Relaxed structures from a DFT study of SiH adsorbed on Ir(211)

They can include metastable forms and reference structures, such as a clean host or a free molecule. Learned potentials proposed many of the starting structures, and made any amorphous part.

A slab (HIr72Si), relaxed in rev-vdW-DF2 with the first 36 atoms held:
74
Lattice="10.5678 0 0 -2.1136 10.3543 0 0 0 25" pbc="T T F"
Ir 9.511 0.863 6
Ir 7.397 2.589 6
Ir 5.284 4.314 6
Ir 3.17 6.04 6
Ir 1.057 7.766 6
Ir -1.057 9.492 6
Ir 3.523 0 6.788
Ir 1.409 1.726 6.788
Ir -0.705 3.451 6.788
Ir 7.75 5.177 6.788
Ir 5.636 6.903 6.788
Ir 3.523 8.629 6.788
Ir 5.988 0.863 7.575
Ir 3.875 2.589 7.575
Ir 1.761 4.314 7.575
Ir -0.352 6.04 7.575
Ir 8.102 7.766 7.575
Ir 5.988 9.492 7.575
Ir 0 0 8.363
Ir 8.454 1.726 8.363
Ir 6.341 3.451 8.363
Ir 4.227 5.177 8.363
Ir 2.114 6.903 8.363
Ir 0 8.629 8.363
Ir 2.466 0.863 9.151
Ir 0.352 2.589 9.151
Ir 8.806 4.314 9.151
Ir 6.693 6.04 9.151
Ir 4.579 7.766 9.151
Ir 2.466 9.492 9.151
Ir 7.045 0 9.938
Ir 4.932 1.726 9.938
Ir 2.818 3.451 9.938
Ir 0.705 5.177 9.938
Ir -1.409 6.903 9.938
Ir 7.045 8.629 9.938
Ir 9.496 0.845 10.719
Ir 7.378 2.575 10.705
Ir 5.266 4.298 10.717
Ir 3.153 6.018 10.717
Ir 1.044 7.745 10.717
Ir -1.066 9.469 10.705
Ir 1.381 1.693 11.465
Ir 9.837 3.417 11.465
Ir 7.728 5.157 11.451
Ir 5.614 6.875 11.462
Ir 3.5 8.601 11.462
Ir 1.393 10.329 11.451
Ir 5.986 9.488 12.246
Ir 6.001 0.867 12.257
Ir 3.882 2.592 12.253
Ir 1.764 4.317 12.258
Ir -0.35 6.048 12.253
Ir 8.104 7.779 12.257
Ir 6.341 3.447 13.136
Ir 4.229 5.176 13.144
Ir 2.112 6.905 13.144
Ir -0.004 8.628 13.136
Ir 0.039 0.004 13.176
Ir 8.45 1.764 13.176
Ir 2.487 0.853 13.784
Ir 0.372 2.612 13.808
Ir 8.793 4.333 13.784
Ir 6.678 6.002 13.778
Ir 4.566 7.749 13.787
Ir 2.431 9.469 13.778
Ir 4.882 1.653 14.501
Ir 2.785 3.385 14.503
Ir 0.647 5.131 14.503
Ir 9.098 6.84 14.501
Ir 6.987 8.536 14.517
Ir 4.853 10.279 14.517
Si 9.243 0.534 15.134
H 9.716 1.113 16.429

A slab (HIr72Si), relaxed in rev-vdW-DF2 with the first 36 atoms held:
74
Lattice="10.5678 0 0 -2.1136 10.3543 0 0 0 25" pbc="T T F"
Ir 9.511 0.863 6
Ir 7.397 2.589 6
Ir 5.284 4.314 6
Ir 3.17 6.04 6
Ir 1.057 7.766 6
Ir -1.057 9.492 6
Ir 3.523 0 6.788
Ir 1.409 1.726 6.788
Ir -0.705 3.451 6.788
Ir 7.75 5.177 6.788
Ir 5.636 6.903 6.788
Ir 3.523 8.629 6.788
Ir 5.988 0.863 7.575
Ir 3.875 2.589 7.575
Ir 1.761 4.314 7.575
Ir -0.352 6.04 7.575
Ir 8.102 7.766 7.575
Ir 5.988 9.492 7.575
Ir 0 0 8.363
Ir 8.454 1.726 8.363
Ir 6.341 3.451 8.363
Ir 4.227 5.177 8.363
Ir 2.114 6.903 8.363
Ir 0 8.629 8.363
Ir 2.466 0.863 9.151
Ir 0.352 2.589 9.151
Ir 8.806 4.314 9.151
Ir 6.693 6.04 9.151
Ir 4.579 7.766 9.151
Ir 2.466 9.492 9.151
Ir 7.045 0 9.938
Ir 4.932 1.726 9.938
Ir 2.818 3.451 9.938
Ir 0.705 5.177 9.938
Ir -1.409 6.903 9.938
Ir 7.045 8.629 9.938
Ir 9.498 0.851 10.719
Ir 7.382 2.571 10.716
Ir 5.277 4.306 10.711
Ir 3.163 6.032 10.711
Ir 1.043 7.748 10.716
Ir -1.066 9.477 10.719
Ir 1.39 1.702 11.477
Ir 9.846 3.418 11.46
Ir 7.731 5.151 11.458
Ir 5.613 6.875 11.454
Ir 3.5 8.605 11.458
Ir 1.379 10.33 11.46
Ir 5.991 0.87 12.249
Ir 3.872 2.603 12.248
Ir 1.776 4.314 12.248
Ir -0.346 6.044 12.249
Ir 8.102 7.768 12.257
Ir 5.99 9.492 12.257
Ir 8.426 1.739 13.133
Ir 0.019 8.603 13.132
Ir 8.419 10.312 13.127
Ir 6.334 3.453 13.153
Ir 4.217 5.165 13.168
Ir 2.117 6.897 13.153
Ir 8.792 4.309 13.782
Ir 6.678 6.023 13.779
Ir 4.566 7.747 13.779
Ir 2.463 9.476 13.782
Ir 2.523 0.83 13.873
Ir 0.308 2.637 13.873
Ir 4.912 1.661 14.502
Ir 2.789 3.416 14.511
Ir 0.645 5.145 14.502
Ir 9.097 6.836 14.5
Ir 6.97 8.536 14.513
Ir 4.878 10.281 14.5
Si 0.609 0.743 15.24
H 0.334 0.407 16.669
